Relaxed structures from a DFT study of Y in place of Hf paired with a vacancy of O at the 180° domain wall on (110) in polar orthorhombic (Pca21) Hf0.5Zr0.5O2

They can include metastable forms and reference structures, such as a clean host or a free molecule. Learned potentials proposed many of the starting structures, and made any amorphous part.

The defect with the wall at one place (Hf35O143YZr36, charge +1), relaxed in r2SCAN+rVV10:
215
Lattice="10.1258 0 0 5.0629 7.2776 0 0.0004 -2.2373 32.5797" pbc="T T T"
O 2.193 1.999 0.049
O 7.259 1.998 0.048
Zr 7.646 3.926 0.734
Zr 12.71 3.926 0.739
Zr 2.394 0.139 0.851
Zr 7.458 0.138 0.851
O 4.559 2.886 1.038
O 9.62 2.89 1.04
O 6.286 5.612 1.029
O 11.349 5.612 1.031
O 8.827 5.653 1.125
O 13.89 5.652 1.126
O 3.727 0.572 2.466
O 8.79 0.572 2.467
O 6.97 3.261 2.529
O 12.032 3.26 2.531
O 1.187 0.6 2.637
O 6.25 0.599 2.637
Hf 5.014 6.084 2.759
Hf 10.077 6.084 2.759
Hf 5.038 2.303 2.913
Hf 10.099 2.303 2.914
O 4.414 4.246 3.411
O 9.477 4.246 3.412
O 6.909 5.752 3.756
O 11.972 5.751 3.758
Zr 7.559 0.45 4.332
Zr 2.497 0.45 4.331
Zr 7.572 3.962 4.451
Zr 12.634 3.961 4.453
O 3.776 2.117 4.637
O 8.839 2.117 4.637
O 6.295 2.231 4.717
O 11.358 2.231 4.717
O 9.416 6.658 4.669
O 14.479 6.658 4.669
O 3.775 4.312 6.125
O 8.838 4.311 6.125
O 1.812 -0.163 6.163
O 6.875 -0.162 6.164
O 6.289 4.431 6.197
O 11.352 4.431 6.198
Hf 5.04 2.593 6.379
Hf 10.103 2.592 6.379
Hf 5.025 6.096 6.51
Hf 10.089 6.096 6.509
O 4.39 0.784 7.036
O 9.454 0.783 7.038
O 6.934 2.289 7.381
O 11.998 2.289 7.379
Zr 7.562 4.242 7.923
Zr 12.624 4.242 7.925
Zr 2.476 0.467 8.07
Zr 7.538 0.468 8.074
O 8.793 5.948 8.197
O 13.855 5.948 8.198
O 4.457 3.244 8.299
O 9.521 3.244 8.3
O 6.242 5.97 8.383
O 11.305 5.97 8.385
O 1.216 0.897 9.712
O 6.277 0.894 9.716
O 3.768 0.945 9.808
O 8.83 0.947 9.813
O 7.089 3.6 9.789
O 12.15 3.602 9.79
Hf 9.977 6.416 9.979
Hf 15.039 6.416 9.977
Hf 5.118 2.622 10.105
Hf 10.178 2.622 10.108
O 4.749 4.545 10.745
O 9.809 4.544 10.746
O 7.92 6.142 10.87
O 12.986 6.141 10.876
Zr 2.469 0.794 11.527
Zr 7.531 0.793 11.539
Zr 7.721 4.281 11.651
Zr 12.786 4.279 11.655
O 3.832 2.474 11.849
O 5.561 -0.258 11.861
O 0.496 -0.247 11.855
O 6.355 2.515 11.946
O 8.893 2.478 11.86
O 11.418 2.517 11.947
O 3.155 0.115 13.342
O 6.392 4.714 13.282
O 11.458 4.715 13.295
O 8.211 0.134 13.352
O 8.932 4.744 13.465
O 13.993 4.741 13.463
Hf 5.107 2.953 13.561
Hf 10.171 2.958 13.562
Hf 5.087 -0.833 13.726
Hf 10.133 -0.831 13.711
O 5.707 1.111 14.227
O 10.768 1.112 14.228
O 3.215 2.617 14.576
O 8.299 2.628 14.63
Zr 7.613 4.607 15.138
Zr 2.553 0.82 15.21
Zr 12.689 4.585 15.155
Zr 7.615 0.831 15.259
O 1.267 -1.019 15.443
O 6.342 -1.015 15.467
O 8.874 -0.909 15.544
O 5.765 3.521 15.482
O 10.841 3.518 15.487
O 3.808 -0.902 15.573
O 6.355 1.215 16.91
O 11.411 1.156 16.925
O 3.82 1.254 17.007
O 13.381 3.951 16.993
O 8.317 4.101 17.013
O 8.904 1.282 17.064
Hf 10.132 -0.585 17.191
Hf 5.133 -0.509 17.203
Hf 5.114 2.953 17.324
Hf 10.102 3.017 17.305
O 5.787 4.898 17.819
O 10.839 4.932 17.838
O 8.36 -0.906 18.271
Zr 2.452 1.146 18.605
O 3.404 -0.734 18.659
Zr 7.657 1.089 18.794
Zr 12.69 4.581 18.912
O 5.931 0.037 19.026
O 6.36 2.795 19.047
O 11.36 2.771 18.978
Zr 7.626 4.615 18.965
O 10.89 -0.048 19.105
O 3.807 2.75 19.199
O 8.884 2.909 19.173
O 8.414 0.522 20.612
O 11.444 4.749 20.61
O 6.331 4.938 20.606
O 13.948 5.003 20.707
Hf 5.117 3.176 20.849
O 8.838 4.917 20.784
Y 5.161 -0.659 20.89
Hf 10.135 3.132 20.863
Hf 10.153 -0.584 20.979
O 11.078 1.333 21.291
O 5.865 1.417 21.414
O 3.336 2.745 21.882
O 8.385 2.827 21.998
Zr 12.686 4.802 22.447
Zr 7.587 4.843 22.465
Zr 7.59 1.059 22.589
O 1.247 -0.734 22.734
O 3.744 -0.445 22.677
O 6.362 -0.83 22.788
O 8.894 -0.632 22.798
Zr 2.445 1.161 22.769
O 10.926 3.601 22.803
O 5.783 3.757 22.788
O 6.285 1.401 24.227
O 11.328 1.39 24.323
O 13.374 4.236 24.253
O 8.349 4.323 24.25
O 3.775 1.549 24.445
O 8.838 1.527 24.394
Hf 5.038 -0.313 24.475
Hf 10.087 -0.34 24.539
Hf 5.068 3.199 24.637
Hf 10.107 3.217 24.653
O 5.748 5.147 25.113
O 10.794 5.154 25.113
O 3.191 -0.611 25.51
O 8.267 -0.634 25.539
Zr 7.574 1.333 26.107
Zr 2.521 1.337 26.168
Zr 7.596 4.872 26.227
Zr 12.649 4.852 26.221
O 6.32 3.024 26.337
O 5.729 0.248 26.408
O 11.373 3.024 26.354
O 10.804 0.239 26.456
O 3.799 3.153 26.476
O 8.853 3.152 26.46
O 3.247 0.733 27.94
O 8.297 0.746 27.919
O 6.323 5.192 27.878
O 11.384 5.193 27.873
O 8.869 5.338 27.954
O 13.929 5.332 27.963
Hf 5.055 3.486 28.146
Hf 10.111 3.482 28.147
Hf 5.088 -0.291 28.275
Hf 10.133 -0.294 28.292
O 5.736 1.681 28.76
O 10.799 1.683 28.772
O 8.236 3.185 29.134
O 13.301 3.176 29.138
Zr 7.605 5.135 29.701
Zr 12.664 5.129 29.701
O 6.382 -0.432 29.947
Zr 2.571 1.36 29.867
Zr 7.634 1.363 29.851
O 1.317 -0.432 29.956
O 3.872 -0.411 30.146
O 8.927 -0.407 30.149
O 5.646 4.138 30.056
O 10.707 4.138 30.053
O 3.839 1.795 31.475
O 8.9 1.797 31.47
O 8.085 4.497 31.548
O 13.148 4.494 31.548
O 6.347 1.843 31.565
O 11.41 1.843 31.571
Hf 5.2 0.036 31.754
Hf 10.259 0.038 31.758
Hf 4.998 3.518 31.881
Hf 10.06 3.518 31.882
O 0.298 -1.835 32.499
O 5.366 -1.836 32.497

The defect with the wall at one place (Hf35O143YZr36, charge +1), relaxed in r2SCAN+rVV10:
215
Lattice="10.1258 0 0 5.0629 7.2776 0 0.0004 -2.2373 32.5797" pbc="T T T"
O 2.254 2.02 0.032
O 7.329 2.021 0.02
Zr 12.773 3.948 0.696
Zr 7.714 3.951 0.679
Zr 2.456 0.157 0.81
Zr 7.526 0.161 0.806
O 4.617 2.901 1.015
O 9.688 2.907 1.011
O 6.349 5.63 1.004
O 11.415 5.635 1.01
O 8.89 5.673 1.097
O 13.953 5.67 1.106
O 3.787 0.592 2.441
O 8.856 0.591 2.444
O 7.023 3.265 2.488
O 12.103 3.292 2.514
O 1.251 0.622 2.623
O 6.314 0.618 2.611
Hf 5.078 6.108 2.717
Hf 10.138 6.109 2.714
Hf 5.093 2.315 2.877
Hf 10.179 2.329 2.871
O 4.488 4.265 3.396
O 9.534 4.267 3.372
O 6.979 5.78 3.72
O 12.013 5.772 3.774
Zr 2.566 0.469 4.307
Zr 7.627 0.475 4.287
Zr 7.619 3.974 4.351
Zr 12.71 3.984 4.426
O 3.845 2.138 4.611
O 8.914 2.136 4.609
O 14.526 6.65 4.646
O 9.49 6.696 4.633
O 6.368 2.237 4.719
O 11.444 2.254 4.701
O 8.897 4.382 6.026
O 1.855 -0.164 6.147
O 3.838 4.3 6.129
O 6.354 4.424 6.12
O 6.943 -0.067 6.154
O 11.413 4.437 6.229
Hf 10.165 2.596 6.338
Hf 5.085 2.61 6.368
Hf 5.069 6.1 6.48
Hf 10.2 6.167 6.457
O 4.392 0.809 6.981
O 9.484 0.772 6.997
O 11.945 2.265 7.466
O 6.855 2.383 7.63
Zr 7.719 4.312 7.715
Zr 12.685 4.245 7.962
Zr 2.521 0.448 8.064
Zr 7.619 0.499 8.095
O 8.927 5.966 8.14
O 9.366 3.18 8.154
O 13.959 5.918 8.199
O 4.385 3.147 8.313
O 6.363 5.884 8.348
O 11.421 6.067 8.351
O 8.829 0.709 9.771
O 3.796 0.753 9.764
O 12.105 3.688 9.803
O 1.31 0.768 9.856
O 6.308 0.964 9.897
Hf 5.06 6.316 10.008
Hf 10.128 6.338 10.008
Y 10.165 2.579 10.091
Hf 4.901 2.489 10.157
O 9.17 4.594 10.457
O 4.434 4.493 10.609
O 6.824 5.93 11.098
O 11.895 6.032 11.104
Zr 2.5 0.673 11.619
Zr 7.63 0.756 11.595
O 6.351 2.752 11.725
Zr 12.692 4.256 11.75
O 4.318 -0.438 11.949
O 3.821 2.336 11.894
Zr 7.719 4.327 11.92
O 9.414 -0.387 11.952
O 8.851 2.431 11.996
O 11.448 2.532 12.026
O 1.85 0.119 13.431
O 6.869 0.241 13.39
O 3.876 4.547 13.389
O 8.961 4.598 13.477
O 11.449 4.718 13.535
O 6.385 4.711 13.606
Hf 10.187 2.838 13.687
Hf 5.133 2.863 13.657
Hf 0.029 -0.915 13.797
Hf 5.112 -0.869 13.804
O 9.503 1.032 14.294
O 4.41 1.064 14.261
O 12.016 2.547 14.72
O 6.974 2.563 14.651
Zr 7.647 4.522 15.325
Zr 12.704 4.502 15.261
Zr 2.563 0.753 15.388
Zr 7.641 0.767 15.377
O 8.917 6.21 15.515
O 13.964 6.188 15.492
O 1.299 -0.959 15.642
O 6.372 -0.945 15.604
O 4.441 3.422 15.567
O 9.478 3.417 15.611
O 3.843 1.095 17.031
O 8.905 1.084 17.034
O 6.361 1.234 17.103
O 11.422 1.225 17.128
O 6.922 3.902 17.094
O 11.99 3.925 17.078
Hf 5.117 -0.619 17.301
Hf 10.171 -0.621 17.306
Hf 5.08 2.881 17.436
Hf 10.156 2.881 17.446
O 4.431 4.851 17.918
O 9.492 4.859 17.926
O 1.927 -0.929 18.297
O 6.994 -0.92 18.286
Zr 2.565 1.024 18.861
Zr 7.624 1.029 18.856
Zr 7.596 4.533 19.022
Zr 12.659 4.536 19.009
O 3.784 2.741 19.107
O 8.85 2.74 19.109
O 4.524 0.034 19.207
O 9.581 0.031 19.214
O 6.295 2.759 19.301
O 11.366 2.765 19.305
O 6.33 4.963 20.631
O 11.394 4.968 20.626
O 2.083 0.387 20.706
O 7.145 0.39 20.703
O 8.884 5.013 20.726
O 13.947 5.012 20.723
Hf 4.968 3.206 20.912
Hf 10.035 3.207 20.914
Hf 5.172 -0.59 21.037
Hf 10.234 -0.591 21.038
O 4.803 1.333 21.653
O 9.87 1.334 21.655
O 7.977 2.93 21.783
O 13.037 2.929 21.784
Zr 7.586 4.857 22.475
Zr 12.649 4.857 22.472
Zr 2.713 1.069 22.588
Zr 7.776 1.07 22.586
O 3.884 -0.735 22.766
O 8.946 -0.735 22.765
O 5.612 3.816 22.774
O 10.676 3.819 22.774
O 1.343 -0.695 22.861
O 6.405 -0.694 22.859
O 6.445 1.5 24.202
O 11.507 1.501 24.203
O 8.267 4.188 24.266
O 13.33 4.189 24.265
O 3.922 1.527 24.373
O 8.985 1.527 24.372
Hf 5.159 -0.266 24.494
Hf 10.221 -0.266 24.495
Hf 5.135 3.23 24.648
Hf 10.199 3.23 24.649
O 5.76 5.173 25.146
O 10.823 5.173 25.146
O 3.265 -0.6 25.493
O 8.327 -0.599 25.492
Zr 2.615 1.376 26.069
Zr 7.677 1.376 26.067
Zr 7.666 4.888 26.188
Zr 12.729 4.888 26.187
O 5.821 0.306 26.403
O 10.884 0.306 26.404
O 6.398 3.043 26.372
O 11.461 3.043 26.372
O 3.879 3.157 26.452
O 8.942 3.157 26.452
O 3.301 0.762 27.899
O 8.366 0.762 27.897
O 6.401 5.236 27.861
O 11.464 5.236 27.86
O 8.95 5.355 27.932
O 14.013 5.355 27.932
Hf 5.136 3.516 28.114
Hf 10.199 3.516 28.114
Hf 5.151 -0.258 28.245
Hf 10.215 -0.258 28.245
O 5.788 1.707 28.77
O 10.85 1.707 28.772
O 8.305 3.212 29.114
O 13.37 3.211 29.115
Zr 7.679 5.164 29.66
Zr 12.741 5.164 29.659
Zr 2.64 1.391 29.81
Zr 7.702 1.39 29.805
O 1.386 -0.407 29.933
O 6.447 -0.407 29.93
O 5.721 4.166 30.035
O 10.784 4.166 30.033
O 3.936 -0.385 30.119
O 8.999 -0.387 30.117
O 8.965 1.817 31.445
O 3.902 1.815 31.45
O 6.412 1.865 31.543
O 11.475 1.866 31.547
O 8.156 4.524 31.524
O 13.217 4.517 31.523
Hf 5.266 0.059 31.714
Hf 10.329 0.058 31.713
Hf 5.061 3.541 31.84
Hf 10.129 3.543 31.842
O 0.364 -1.814 32.481
O 5.438 -1.812 32.477

The defect with the wall at one place (Hf35O143YZr36, charge +1), relaxed in r2SCAN+rVV10:
215
Lattice="10.1258 0 0 5.0629 7.2776 0 0.0004 -2.2373 32.5797" pbc="T T T"
O 2.2 2.004 0.043
O 7.262 2.004 0.044
Zr 7.65 3.933 0.722
Zr 12.714 3.934 0.721
Zr 2.4 0.145 0.838
Zr 7.463 0.145 0.839
O 4.565 2.896 1.032
O 9.627 2.896 1.032
O 6.291 5.619 1.024
O 11.354 5.619 1.025
O 8.831 5.658 1.121
O 13.895 5.658 1.121
O 3.733 0.578 2.461
O 8.796 0.579 2.461
O 6.978 3.268 2.525
O 12.041 3.268 2.523
O 1.193 0.607 2.63
O 6.255 0.607 2.631
Hf 5.02 6.092 2.746
Hf 10.083 6.092 2.747
Hf 5.046 2.312 2.901
Hf 10.108 2.311 2.901
O 4.424 4.254 3.408
O 9.487 4.254 3.409
O 6.916 5.76 3.753
O 11.98 5.761 3.752
Zr 2.505 0.459 4.318
Zr 7.567 0.458 4.32
Zr 7.581 3.971 4.439
Zr 12.643 3.969 4.435
O 3.787 2.123 4.63
O 8.849 2.124 4.632
O 6.306 2.239 4.712
O 11.367 2.237 4.71
O 9.425 6.666 4.663
O 14.488 6.667 4.663
O 3.784 4.318 6.117
O 8.846 4.322 6.121
O 1.826 -0.157 6.158
O 6.885 -0.154 6.159
O 6.297 4.438 6.193
O 11.36 4.439 6.188
Hf 5.05 2.599 6.367
Hf 10.11 2.601 6.364
Hf 5.038 6.107 6.496
Hf 10.097 6.106 6.5
O 4.402 0.79 7.033
O 9.466 0.793 7.034
O 6.943 2.297 7.38
O 12.005 2.296 7.367
Zr 7.57 4.252 7.913
Zr 12.638 4.251 7.899
Zr 2.489 0.48 8.059
Zr 7.55 0.476 8.063
O 8.805 5.956 8.201
O 13.869 5.955 8.187
O 4.468 3.243 8.291
O 9.524 3.247 8.293
O 6.256 5.982 8.382
O 11.319 5.976 8.378
O 1.23 0.902 9.711
O 6.297 0.903 9.716
O 8.841 0.949 9.807
O 3.781 0.957 9.805
O 7.093 3.626 9.787
O 12.159 3.585 9.761
Hf 9.995 6.428 9.971
Hf 15.048 6.429 9.965
Hf 5.132 2.624 10.098
Hf 10.188 2.622 10.09
O 4.725 4.546 10.709
O 9.838 4.551 10.735
O 7.958 6.163 10.91
O 12.977 6.153 10.858
Zr 2.479 0.812 11.528
Zr 7.545 0.788 11.548
Zr 7.75 4.287 11.643
Zr 12.8 4.276 11.588
O 8.903 2.47 11.841
O 0.495 -0.243 11.85
O 5.566 -0.226 11.856
O 3.84 2.479 11.863
O 6.375 2.528 11.947
O 11.427 2.523 11.948
O 11.465 4.721 13.249
O 6.413 4.765 13.225
O 8.221 0.087 13.373
O 3.171 0.256 13.395
O 13.995 4.706 13.401
O 8.953 4.75 13.465
Hf 10.145 2.915 13.562
Hf 5.162 2.998 13.562
Hf 5.031 -0.76 13.711
Hf 10.165 -0.841 13.716
O 5.728 1.144 14.248
O 10.786 1.097 14.228
O 8.323 2.572 14.593
O 3.374 2.753 15.027
Zr 12.578 4.648 14.958
Zr 7.661 4.589 15.159
Zr 2.548 0.829 15.339
Zr 7.621 0.791 15.283
O 1.297 -0.998 15.443
O 6.294 -1.022 15.389
O 5.917 3.561 15.37
O 10.876 3.46 15.453
O 8.871 -1.045 15.571
O 3.814 -0.879 15.553
O 6.376 0.976 16.981
O 11.385 1.162 16.98
O 8.392 3.993 16.969
O 8.879 1.214 17.069
Hf 5.071 -0.648 17.237
Hf 10.175 -0.611 17.221
O 3.77 1.129 17.154
Y 5.151 2.837 17.241
Hf 10.145 2.907 17.347
O 11.048 4.816 17.676
O 5.849 4.902 17.787
O 8.384 -1.043 18.245
O 3.31 -0.965 18.363
Zr 7.615 1.02 18.814
Zr 2.519 1.057 18.834
O 3.735 3.045 19.037
Zr 7.578 4.549 18.954
O 11.365 2.752 19.106
Zr 12.562 4.651 19.133
O 5.855 -0.182 19.172
O 10.838 -0.031 19.156
O 6.351 2.659 19.152
O 8.887 2.858 19.16
O 8.305 0.448 20.619
O 3.279 0.534 20.618
O 6.274 4.89 20.589
O 11.317 4.88 20.685
Hf 5.032 3.175 20.836
O 8.829 5.014 20.763
O 13.893 5.037 20.811
Hf 10.082 3.147 20.903
Hf 5.036 -0.571 21.02
Hf 10.122 -0.588 21.003
O 5.729 1.364 21.478
O 10.808 1.356 21.481
O 8.267 2.848 21.908
O 3.191 2.872 21.878
Zr 7.564 4.822 22.471
Zr 12.637 4.826 22.53
Zr 2.525 1.088 22.598
Zr 7.577 1.067 22.591
O 1.25 -0.764 22.702
O 6.304 -0.763 22.718
O 3.785 -0.626 22.833
O 8.856 -0.626 22.847
O 5.727 3.726 22.766
O 10.804 3.715 22.815
O 6.316 1.401 24.249
O 11.381 1.399 24.255
O 8.296 4.246 24.264
O 13.372 4.233 24.285
O 3.799 1.54 24.355
O 8.858 1.534 24.366
Hf 5.054 -0.309 24.512
Hf 10.121 -0.306 24.511
Hf 5.08 3.199 24.638
Hf 10.125 3.197 24.656
O 5.759 5.157 25.091
O 10.825 5.16 25.102
O 3.222 -0.613 25.541
O 8.286 -0.621 25.545
Zr 2.539 1.344 26.1
Zr 7.598 1.34 26.101
Zr 7.603 4.864 26.214
Zr 12.669 4.86 26.229
O 6.33 3.027 26.348
O 5.745 0.269 26.431
O 10.811 0.268 26.434
O 11.391 3.027 26.358
O 3.816 3.136 26.462
O 8.871 3.142 26.465
O 3.237 0.747 27.921
O 8.301 0.747 27.921
O 6.327 5.202 27.867
O 11.39 5.204 27.872
O 8.877 5.336 27.954
O 13.941 5.334 27.957
Hf 5.064 3.488 28.139
Hf 10.124 3.49 28.143
Hf 5.08 -0.281 28.273
Hf 10.144 -0.281 28.273
O 5.731 1.688 28.776
O 10.79 1.688 28.78
O 8.239 3.189 29.13
O 13.301 3.19 29.128
Zr 7.607 5.14 29.689
Zr 12.671 5.141 29.693
Zr 2.574 1.37 29.841
Zr 7.638 1.368 29.842
O 1.319 -0.427 29.946
O 6.382 -0.426 29.947
O 5.652 4.146 30.049
O 3.869 -0.403 30.14
O 8.932 -0.404 30.142
O 10.714 4.146 30.051
O 3.841 1.802 31.465
O 8.904 1.801 31.466
O 8.089 4.502 31.542
O 13.152 4.501 31.543
O 6.35 1.849 31.563
O 11.413 1.849 31.564
Hf 5.201 0.044 31.742
Hf 10.265 0.044 31.742
Hf 5.002 3.524 31.871
Hf 10.064 3.524 31.872
O 0.305 -1.828 32.493
O 5.367 -1.828 32.494

The defect with the wall at one place (Hf35O143YZr36, charge +1), relaxed in r2SCAN+rVV10:
215
Lattice="10.1258 0 0 5.0629 7.2776 0 0.0004 -2.2373 32.5797" pbc="T T T"
O 2.203 2.006 0.041
O 7.266 2.005 0.041
Zr 7.652 3.936 0.716
Zr 12.715 3.936 0.717
Zr 2.402 0.146 0.832
Zr 7.465 0.146 0.833
O 4.568 2.901 1.027
O 9.631 2.901 1.027
O 6.292 5.62 1.02
O 11.355 5.62 1.021
O 8.832 5.659 1.117
O 13.895 5.66 1.117
O 3.736 0.586 2.45
O 8.799 0.587 2.45
O 6.98 3.274 2.522
O 12.043 3.274 2.522
O 1.193 0.615 2.627
O 6.256 0.615 2.627
Hf 5.02 6.101 2.739
Hf 10.082 6.101 2.739
Hf 5.047 2.321 2.895
Hf 10.11 2.321 2.894
O 4.421 4.262 3.405
O 9.484 4.262 3.404
O 6.91 5.766 3.75
O 11.972 5.766 3.751
Zr 2.505 0.472 4.311
Zr 7.568 0.471 4.31
Zr 7.581 3.984 4.433
Zr 12.644 3.985 4.434
O 3.784 2.136 4.623
O 8.848 2.136 4.623
O 6.303 2.26 4.713
O 11.365 2.261 4.714
O 9.421 6.672 4.651
O 14.482 6.671 4.65
O 1.822 -0.128 6.134
O 6.885 -0.13 6.135
O 3.777 4.332 6.121
O 8.842 4.334 6.121
O 6.293 4.448 6.215
O 11.357 4.447 6.22
Hf 5.036 2.615 6.358
Hf 10.098 2.617 6.356
Hf 5.037 6.127 6.489
Hf 10.1 6.128 6.489
O 4.371 0.798 6.996
O 9.434 0.799 6.994
O 6.883 2.306 7.412
O 11.942 2.307 7.414
Zr 7.561 4.275 7.925
Zr 12.632 4.272 7.929
Zr 2.505 0.512 8.059
Zr 7.575 0.508 8.054
O 8.846 5.947 8.224
O 13.913 5.941 8.22
O 4.356 3.195 8.294
O 9.408 3.187 8.299
O 6.298 6.066 8.326
O 11.364 6.059 8.329
O 8.847 0.823 9.741
O 3.778 0.866 9.733
O 1.227 0.983 9.835
O 6.298 0.98 9.827
O 6.865 3.699 9.769
O 11.95 3.658 9.78
Hf 5.05 6.413 9.987
Hf 10.102 6.432 9.971
Hf 5.029 2.647 10.109
Hf 10.104 2.64 10.099
O 4.379 4.608 10.648
O 9.473 4.62 10.645
O 6.948 6.148 10.993
O 11.977 6.111 11.005
Zr 7.571 0.767 11.541
Zr 2.508 0.806 11.56
Zr 7.58 4.326 11.641
Zr 12.609 4.292 11.658
O 3.755 2.49 11.83
O 8.803 2.481 11.765
O 9.479 -0.278 11.947
O 4.424 -0.218 11.91
O 6.295 2.545 11.968
O 11.323 2.54 12.03
O 6.321 4.802 13.242
O 11.337 4.727 13.341
O 6.982 0.194 13.412
O 8.844 4.758 13.45
O 1.997 0.322 13.481
Hf 5.08 3.011 13.546
O 13.864 4.593 13.466
Hf 9.903 2.912 13.572
Hf 5.053 -0.781 13.733
Hf 0.06 -0.862 13.767
O 9.707 1.028 14.346
O 4.555 1.197 14.32
O 7.898 2.651 14.457
Zr 12.449 4.637 15.089
Zr 7.558 4.589 15.203
Zr 7.732 0.775 15.296
Zr 2.673 0.836 15.408
O 10.649 3.386 15.402
O 5.716 3.646 15.351
O 3.815 -0.953 15.488
O 6.287 -0.933 15.518
O 13.924 6.191 15.475
O 1.298 -0.927 15.559
O 3.124 2.957 15.733
O 6.421 1.061 16.941
O 11.431 1.18 16.982
O 8.325 3.901 16.956
O 8.923 1.171 17.117
Hf 10.185 -0.621 17.239
O 3.844 1.019 17.242
Y 5.079 2.848 17.222
Hf 5.116 -0.644 17.26
Hf 10.148 2.876 17.369
O 11.072 4.757 17.622
O 5.833 4.879 17.814
O 8.362 -1.084 18.194
O 3.327 -1.039 18.362
Zr 7.609 1.027 18.811
Zr 2.526 1.03 18.855
Zr 7.565 4.516 18.954
O 11.366 2.723 19.134
O 3.728 2.994 19.072
Zr 12.572 4.612 19.116
O 5.878 -0.215 19.155
O 10.846 -0.056 19.153
O 6.339 2.634 19.178
O 8.889 2.843 19.165
O 8.312 0.424 20.608
O 3.279 0.488 20.627
O 6.28 4.875 20.602
O 11.326 4.862 20.671
Hf 5.041 3.151 20.837
O 8.839 4.984 20.78
O 13.899 5.013 20.798
Hf 10.09 3.127 20.907
Hf 5.043 -0.605 21.024
Hf 10.127 -0.611 21.01
O 5.728 1.33 21.48
O 10.813 1.33 21.487
O 3.196 2.845 21.883
O 8.269 2.821 21.91
Zr 7.57 4.799 22.472
Zr 12.648 4.8 22.521
Zr 7.581 1.042 22.585
Zr 2.532 1.063 22.603
O 1.258 -0.786 22.712
O 6.312 -0.792 22.718
O 3.797 -0.649 22.836
O 8.864 -0.649 22.842
O 5.732 3.703 22.77
O 10.811 3.699 22.814
O 6.324 1.381 24.247
O 11.388 1.383 24.256
O 8.301 4.225 24.267
O 13.376 4.216 24.283
O 3.806 1.522 24.358
O 8.867 1.515 24.363
Hf 5.062 -0.327 24.513
Hf 10.127 -0.322 24.511
Hf 5.085 3.181 24.638
Hf 10.131 3.18 24.655
O 5.762 5.14 25.094
O 10.827 5.143 25.105
O 3.226 -0.628 25.54
O 8.289 -0.636 25.542
Zr 2.544 1.33 26.099
Zr 7.605 1.325 26.097
Zr 7.609 4.848 26.212
Zr 12.674 4.846 26.226
O 6.336 3.011 26.348
O 5.749 0.257 26.431
O 10.815 0.255 26.433
O 11.397 3.012 26.358
O 3.821 3.122 26.462
O 8.877 3.126 26.465
O 3.24 0.736 27.921
O 8.304 0.735 27.919
O 6.333 5.192 27.865
O 11.396 5.195 27.87
O 8.883 5.325 27.951
O 13.946 5.324 27.954
Hf 5.069 3.479 28.136
Hf 10.129 3.48 28.14
Hf 5.084 -0.291 28.272
Hf 10.148 -0.291 28.271
O 5.732 1.679 28.777
O 10.792 1.679 28.78
O 8.242 3.182 29.127
O 13.304 3.182 29.125
Zr 7.611 5.134 29.684
Zr 12.675 5.135 29.688
Zr 2.578 1.363 29.838
Zr 7.642 1.362 29.838
O 1.323 -0.434 29.945
O 6.386 -0.434 29.946
O 5.654 4.141 30.047
O 10.717 4.141 30.048
O 3.873 -0.409 30.139
O 8.936 -0.41 30.14
O 3.843 1.8 31.461
O 8.906 1.799 31.461
O 8.092 4.5 31.538
O 13.155 4.498 31.539
O 6.353 1.848 31.559
O 11.416 1.848 31.56
Hf 5.204 0.043 31.738
Hf 10.268 0.043 31.738
Hf 5.005 3.522 31.867
Hf 10.067 3.523 31.868
O 0.307 -1.828 32.49
O 5.37 -1.829 32.49
